Relaxed surfaces of Ga4NbO8 (C2/m)

Miller indices refer to the conventional cell with roughly a = 12.6 Å, b = 3.1 Å, c = 9.9 Å, beta = 124.7°. A slab's termination, or an adsorbate's site, needn't be the most stable one. Unless it was free, the lattice is the bulk crystal's, which may come from another functional.

A (40-3) slab (32 Ga, 8 Nb and 64 O atoms, net moment 1 μB), relaxed in r2SCAN with the first 44 atoms held:
104
Lattice="6.0202 0 0 1.5048 17.5851 0 0 0 26.1662" pbc="T T F"
O 1.505 17.182 11.072
O 4.515 17.182 11.072
Ga 3.01 15.86 11.501
Ga 6.02 15.86 11.501
Ga 1.505 6.391 11.589
Ga 4.515 6.391 11.589
O 1.505 10.686 11.647
O 4.515 10.686 11.647
Nb 1.505 12.67 11.672
Nb 4.515 12.67 11.672
O 1.505 14.653 11.698
O 4.515 14.653 11.698
Ga 3.01 1.363 11.756
Ga 6.02 1.363 11.756
Ga 3.01 9.479 11.844
Ga 6.02 9.479 11.844
O 1.505 8.157 12.273
O 4.515 8.157 12.273
O 1.505 1.547 12.772
O 4.515 1.547 12.772
O 1.505 5.282 13.033
O 4.515 5.282 13.033
O 3.01 12.557 13.134
O 6.02 12.557 13.134
O 3.01 16.292 13.394
O 6.02 16.292 13.394
O 3.01 9.682 13.893
O 6.02 9.682 13.893
Ga 1.505 8.36 14.322
Ga 4.515 8.36 14.322
Ga 1.505 16.476 14.41
Ga 4.515 16.476 14.41
O 3.01 3.186 14.468
O 6.02 3.186 14.468
Nb 3.01 5.169 14.494
Nb 6.02 5.169 14.494
O 3.01 7.153 14.519
O 6.02 7.153 14.519
Ga 3.01 11.448 14.577
Ga 6.02 11.448 14.577
Ga 1.505 1.979 14.665
Ga 4.515 1.979 14.665
O 3.01 0.657 15.095
O 6.02 0.657 15.095
O 3.012 2.368 7.489
O 6.021 2.509 7.577
O 1.505 13.762 7.763
O 4.515 13.784 7.763
O 1.502 6.958 8.364
O 4.516 6.958 8.364
O 1.507 0.442 8.661
O 4.514 0.442 8.662
Nb 1.537 2.542 8.684
Nb 4.486 2.543 8.687
O 1.514 4.492 8.718
O 4.511 4.492 8.72
Ga 3.009 13.836 8.669
Ga 6.021 13.837 8.668
Ga 3.009 5.844 8.769
Ga 6.02 5.834 8.766
Ga 1.504 8.825 8.838
Ga 4.515 8.825 8.838
Ga 4.515 16.934 9.124
Ga 1.505 16.953 9.133
O 3.007 15.66 9.472
O 6.023 15.66 9.472
O 3.01 8.947 9.978
O 6.02 8.947 9.979
O 3.01 2.344 10.187
O 6.021 2.315 10.17
O 3.011 12.801 10.266
O 6.019 12.801 10.266
O 3.01 6.006 10.655
O 6.02 6.002 10.653
O 1.505 11.837 15.513
O 4.515 11.833 15.511
O 1.506 5.038 15.9
O 4.514 5.038 15.9
O 1.504 15.524 15.996
O 4.515 15.495 15.98
O 1.505 8.892 16.187
O 4.515 8.892 16.188
O 1.502 2.178 16.694
O 4.518 2.179 16.694
Ga 3.01 0.905 17.043
Ga 6.02 0.886 17.033
Ga 3.01 9.014 17.328
Ga 6.021 9.014 17.328
Ga 1.505 12.005 17.4
Ga 4.516 11.995 17.397
O 3.014 13.347 17.447
O 6.011 13.347 17.449
Ga 1.504 4.002 17.498
Ga 4.516 4.003 17.498
Nb 3.039 15.296 17.479
Nb 5.988 15.296 17.483
O 3.011 17.397 17.505
O 6.018 17.397 17.505
O 3.009 10.881 17.802
O 6.023 10.881 17.802
O 3.01 4.055 18.403
O 6.02 4.077 18.404
O 1.503 15.33 18.589
O 4.513 15.471 18.677

A (001) slab (16 Ga, 4 Nb and 32 O atoms), relaxed in r2SCAN with the first 24 atoms held:
52
Lattice="6.0202 0 0 -1.5051 6.2064 0 0 0 30.056" pbc="T T F"
O 1.505 1.281 11.742
O 4.515 1.281 11.742
O 1.505 5.357 12.824
O 4.515 5.357 12.824
Ga 1.505 2.132 13.352
Ga 4.515 2.132 13.352
O 0 3.132 13.608
O 3.01 3.132 13.608
Ga 0 5.034 14.003
Ga 3.01 5.034 14.003
O 1.505 0.774 14.672
O 4.515 0.774 14.672
O 1.505 4.874 15.384
O 4.515 4.874 15.384
Ga 0 0.614 16.053
Ga 3.01 0.614 16.053
O 0 2.516 16.448
O 3.01 2.516 16.448
Ga 1.505 3.516 16.704
Ga 4.515 3.516 16.704
O 1.505 0.291 17.232
O 4.515 0.291 17.232
O 1.505 4.367 18.314
O 4.515 4.367 18.314
O 4.519 0.001 7.393
O 0.004 6.201 7.397
O 1.507 3.433 7.992
O 4.516 3.434 7.994
Ga 0.002 4.586 8.208
Ga 3.011 4.591 8.2
Ga 1.509 1.515 8.384
Ga 4.519 1.517 8.387
O 0.005 1.383 9.475
O 3.013 1.383 9.476
O -0.002 5.188 10.04
O 3.008 5.192 10.034
Nb -0.001 0.019 11.031
Nb 3.009 0.019 11.031
Nb 0.001 5.629 19.025
Nb 3.012 5.629 19.025
O 0.002 0.456 20.022
O 3.012 0.46 20.016
O -0.003 4.265 20.58
O 3.006 4.265 20.581
Ga 1.501 4.133 21.672
Ga 4.511 4.131 21.669
Ga 3.009 1.062 21.847
Ga -0.001 1.057 21.856
O 1.503 2.215 22.064
O 4.514 2.214 22.062
O 4.511 5.647 22.663
O 1.501 5.653 22.659

A (10-1) slab (40 Ga, 10 Nb and 80 O atoms), relaxed in r2SCAN with the first 50 atoms held:
130
Lattice="6.0202 0 0 -0.0002 10.4721 0 0 0 37.3194" pbc="T T F"
O 1.505 2.092 14.432
O 4.515 2.092 14.432
O 0 7.962 14.604
O 3.01 7.962 14.604
Ga 0 0.983 14.947
Ga 3.01 0.983 14.947
O 0 4.294 15.36
O 3.01 4.294 15.36
Ga 1.505 8.413 15.533
Ga 4.515 8.413 15.533
O 1.505 10.298 15.716
O 4.515 10.298 15.716
O 0 1.73 16.865
O 3.01 1.73 16.865
Ga 0 3.615 17.049
Ga 3.01 3.615 17.049
O 1.505 7.734 17.222
O 4.515 7.734 17.222
Ga 1.505 0.573 17.635
Ga 4.515 0.573 17.635
O 1.505 4.066 17.977
O 4.515 4.066 17.977
O 0 9.936 18.15
O 3.01 9.936 18.15
Nb 0 8.019 18.66
Nb 3.01 8.019 18.66
O 0 6.102 19.169
O 3.01 6.102 19.169
O 1.505 1.499 19.342
O 4.515 1.499 19.342
Ga 1.505 4.993 19.684
Ga 4.515 4.993 19.684
O 1.505 8.304 20.097
O 4.515 8.304 20.097
Ga 0 1.95 20.271
Ga 3.01 1.95 20.271
O 0 3.835 20.454
O 3.01 3.835 20.454
O 1.505 5.739 21.603
O 4.515 5.739 21.603
Ga 1.505 7.625 21.786
Ga 4.515 7.625 21.786
O 0 1.271 21.96
O 3.01 1.271 21.96
Ga 0 4.582 22.373
Ga 3.01 4.582 22.373
O 0 8.075 22.715
O 3.01 8.075 22.715
O 1.505 3.473 22.888
O 4.515 3.473 22.888
Ga 0 5.999 7.448
Ga 3.01 5.999 7.448
O 0 4.095 7.543
O 3.01 4.095 7.543
O 1.505 10.051 7.977
O 4.515 10.051 7.977
Ga 1.505 3.132 8.26
Ga 4.516 3.132 8.26
O 1.505 6.446 8.516
O 4.515 6.446 8.516
O 0 1.842 8.562
O 3.01 1.842 8.562
Nb -0.001 10.419 9.078
Nb 3.009 10.419 9.078
O 0 8.546 9.763
O 3.01 8.546 9.763
O 1.505 3.824 10.026
O 4.515 3.824 10.026
Ga 1.505 7.399 10.165
Ga 4.515 7.399 10.165
O 1.505 0.269 10.515
O 4.515 0.269 10.515
Ga 0 4.406 10.857
Ga 3.01 4.406 10.857
O 0 6.269 11.009
O 3.01 6.269 11.009
O 1.505 8.192 12.134
O 4.515 8.192 12.134
Ga 1.505 10.072 12.247
Ga 4.515 10.072 12.247
O 0 3.71 12.54
O 3.01 3.71 12.54
Ga 0 7.053 12.887
Ga 3.01 7.053 12.887
O 0 0.092 13.168
O 3.01 0.092 13.168
O 1.505 5.928 13.425
O 4.515 5.928 13.425
Nb 1.505 4.025 13.94
Nb 4.515 4.025 13.94
Nb 1.505 1.54 23.379
Nb 4.515 1.54 23.379
O 1.505 10.109 23.895
O 4.515 10.109 23.895
O 0 5.473 24.151
O 3.01 5.473 24.151
Ga 0 8.985 24.432
Ga 3.01 8.985 24.432
O 0 1.855 24.779
O 3.01 1.855 24.779
Ga 1.505 5.966 25.072
Ga 4.515 5.966 25.072
O 1.505 7.845 25.185
O 4.515 7.845 25.185
O 0 9.768 26.311
O 3.01 9.768 26.311
Ga 0 1.159 26.462
Ga 3.01 1.159 26.462
O 1.505 5.296 26.804
O 4.515 5.296 26.804
Ga 1.505 8.638 27.154
Ga 4.515 8.638 27.154
O 1.505 1.742 27.294
O 4.515 1.742 27.294
O 0 7.492 27.557
O 3.01 7.492 27.557
Nb 0 5.619 28.241
Nb 3.011 5.619 28.241
O 0 3.723 28.757
O 3.01 3.723 28.757
O 1.505 9.592 28.804
O 4.515 9.592 28.804
Ga 1.505 2.433 29.059
Ga 4.515 2.433 29.059
O 1.505 5.987 29.342
O 4.515 5.986 29.342
O -0.001 1.47 29.777
O 3.01 1.47 29.777
Ga 0 10.038 29.872
Ga 3.01 10.038 29.872
